Relaxed surfaces of Tl2SnS2 (Fddd)

Miller indices refer to the conventional cell with roughly a = 7.9 Å, b = 11.5 Å, c = 24.1 Å. A slab's termination, or an adsorbate's site, needn't be the most stable one. Unless it was free, the lattice is the bulk crystal's, which may come from another functional.

A (001) slab (8 S, 4 Sn and 8 Tl atoms), relaxed in PBEsol with the first 6 atoms held:
20
Lattice="6.9048 0 0 -2.3259 6.5013 0 0 0 24.7947" pbc="T T F"
S 1.708 4.876 11.067
Tl 4.202 3.261 11.397
Tl -0.786 6.49 11.397
Tl 5.365 0.011 13.398
Tl 0.376 3.24 13.398
S 2.871 1.625 13.727
Tl 1.697 0.188 7.232
Tl 4.045 3.063 7.232
S 1.708 4.876 7.489
S -1.744 4.876 9.108
Sn 0.609 3.341 9.253
Sn 2.807 6.411 9.253
S 2.871 1.625 9.465
S 1.708 4.876 15.33
Sn 1.772 0.091 15.542
Sn 3.97 3.16 15.542
S -0.581 1.625 15.687
S 2.871 1.625 17.306
Tl 0.534 3.438 17.562
Tl 2.882 6.314 17.562

A (010) slab (16 S, 8 Sn and 16 Tl atoms), relaxed in PBEsol with the first 20 atoms held:
40
Lattice="7.9519 0 0 -3.976 12.3964 0 0 0 23.1608" pbc="T T F"
Tl 5.086 7.199 10.023
Tl -3.098 11.396 10.023
S 2.982 1.33 10.169
Sn 1.065 3.099 10.169
Sn 4.899 3.099 10.169
S 2.982 4.868 10.169
S 2.982 9.094 10.169
S -0.994 9.501 10.169
Tl 0.878 7.199 10.316
Tl 1.11 11.396 10.316
Tl 6.842 1.001 12.845
Tl -0.878 5.197 12.845
S 0.994 2.895 12.992
S 4.97 3.303 12.992
S 4.97 7.528 12.992
Sn -1.065 9.297 12.992
Sn 3.053 9.297 12.992
S -2.982 11.066 12.992
Tl 3.098 1.001 13.138
Tl 2.866 5.197 13.138
Tl 2.856 1.012 7.195
Tl 3.108 5.187 7.195
Tl 7.111 1.044 7.252
Tl -1.147 5.154 7.252
S 0.886 7.511 7.441
S 1.102 11.084 7.441
S 4.958 2.849 7.482
S 1.006 3.349 7.482
Sn 2.839 9.182 7.528
Sn -0.851 9.413 7.528
Sn 0.851 2.984 15.633
Sn 5.113 3.214 15.633
S 6.85 1.312 15.72
S -0.886 4.886 15.72
S -1.006 9.047 15.679
S 2.994 9.547 15.679
Tl 1.147 7.243 15.909
Tl 0.841 11.352 15.909
Tl 4.844 7.21 15.966
Tl -2.856 11.385 15.966

A (013) slab (32 S, 16 Sn and 32 Tl atoms), relaxed in PBEsol with the first 40 atoms held:
80
Lattice="7.9519 0 0 0 20.9877 0 0 0 29.2773" pbc="T T F"
S 0.994 5.616 12.15
S 2.982 9.059 12.074
S 6.958 16.11 12.15
S 4.97 19.552 12.074
S 4.97 5.856 12.478
S 2.982 16.35 12.478
S 6.958 2.414 12.554
S 0.994 12.907 12.554
Tl 2.866 0.06 13.869
Tl 7.074 7.094 13.921
Tl 5.086 10.554 13.869
Tl 0.878 17.587 13.921
Sn 0.923 3.458 13.981
Sn 5.041 3.458 13.981
Tl 0.878 10.317 14.042
Sn 2.911 13.952 13.981
Sn 7.029 13.952 13.981
Tl 7.074 20.811 14.042
Tl 2.866 6.857 14.094
Tl 5.086 17.351 14.094
S 6.958 4.503 15.409
S 0.994 14.997 15.409
S 4.97 1.061 15.484
S 2.982 11.554 15.484
S 0.994 1.301 15.813
S 6.958 11.795 15.813
S 4.97 8.352 15.888
S 2.982 18.846 15.888
Tl 1.11 5.998 17.203
Tl 6.842 16.492 17.203
Tl 3.098 2.538 17.255
Sn 3.053 9.397 17.316
Sn 6.887 9.397 17.316
Tl 4.854 13.032 17.255
Sn 1.065 19.891 17.316
Sn 4.899 19.891 17.316
Tl 6.842 2.302 17.428
Tl 4.854 5.762 17.376
Tl 1.11 12.796 17.428
Tl 3.098 16.256 17.376
Tl 3.453 9.479 7.347
Tl 4.499 19.973 7.347
Tl 7.334 8.893 7.922
Tl 0.617 19.387 7.922
S 6.536 0.019 9.081
S 1.416 10.513 9.081
S 3.498 7.097 9.173
S 5.381 10.424 9.225
S 4.454 17.591 9.173
S 2.571 20.918 9.225
Tl 0.574 1.869 9.811
Tl 7.378 12.363 9.811
Sn 1.402 7.998 10.36
Sn 6.55 18.492 10.36
Tl 3.171 4.551 10.63
Tl 6.82 4.774 10.562
Tl 4.781 15.044 10.63
Tl 1.132 15.268 10.562
Tl 4.638 1.246 10.804
Tl 3.314 11.74 10.804
Sn 5.136 8.225 10.852
Sn 2.816 18.719 10.852
S 4.964 10.45 18.707
S 2.988 20.943 18.707
S 6.905 6.983 18.854
S 1.047 17.477 18.854
S 1.033 3.888 19.175
S 3.018 7.192 19.225
S 6.919 14.382 19.175
S 4.934 17.686 19.225
Sn 7.056 4.949 20.529
Tl 0.818 8.577 20.455
Sn 0.896 15.443 20.529
Tl 7.134 19.071 20.455
Sn 2.676 5.097 20.778
Tl 5.127 8.381 20.761
Sn 5.276 15.59 20.778
Tl 2.825 18.874 20.761
S 0.734 6.176 22.021
S 7.218 16.669 22.021

A (011) slab (24 S, 12 Sn and 24 Tl atoms), relaxed in PBEsol with the first 28 atoms held:
60
Lattice="7.9519 0 0 0 13.6213 0 0 0 31.2789" pbc="T T F"
S 4.97 2.757 12.338
S 6.958 9.568 12.338
Sn 3.053 4.367 13.071
Sn 6.887 4.367 13.071
Sn 0.923 11.178 13.071
Sn 5.041 11.178 13.071
S 4.97 5.977 13.804
S 6.958 12.788 13.804
Tl 1.11 1.348 14.637
Tl 2.866 8.159 14.637
Tl 4.854 1.227 14.903
Tl 7.074 8.038 14.903
S 6.958 3.012 15.555
S 4.97 9.823 15.555
S 2.982 3.383 15.724
S 0.994 10.193 15.724
Tl 0.878 5.168 16.376
Tl 3.098 11.978 16.376
Tl 5.086 5.046 16.642
Tl 6.842 11.857 16.642
S 0.994 0.418 17.475
S 2.982 7.228 17.475
Sn 2.911 2.027 18.208
Sn 7.029 2.027 18.208
Sn 1.065 8.838 18.208
Sn 4.899 8.838 18.208
S 0.994 3.637 18.941
S 2.982 10.448 18.941
S 0.878 5.518 7.215
Sn 2.856 6.762 8.198
Sn 7.242 7.207 8.243
Tl 3.067 10.943 9.048
Tl 0.705 3.71 9.445
S 1.296 8.458 9.351
Tl 4.996 3.577 9.508
Tl 6.882 10.624 9.535
S 2.91 5.299 10.373
S 6.7 5.759 10.385
S 1.043 12.229 10.538
S 4.94 12.561 10.693
Tl 2.865 0.798 10.863
Tl 7.07 0.702 11.213
Tl 4.709 7.606 11.279
Tl 0.919 7.065 11.838
Tl 7.033 6.14 19.441
Tl 3.243 5.599 20
Tl 0.882 12.503 20.066
Tl 5.087 12.407 20.416
S 3.012 0.644 20.586
S 6.909 0.977 20.741
S 1.251 7.446 20.894
S 5.042 7.906 20.906
Tl 1.07 2.581 21.744
Tl 7.247 9.495 21.834
Tl 2.956 9.629 21.771
S 6.656 4.747 21.928
Tl 4.885 2.262 22.231
Sn 0.709 5.999 23.036
Sn 5.096 6.444 23.081
S 7.074 7.687 24.064
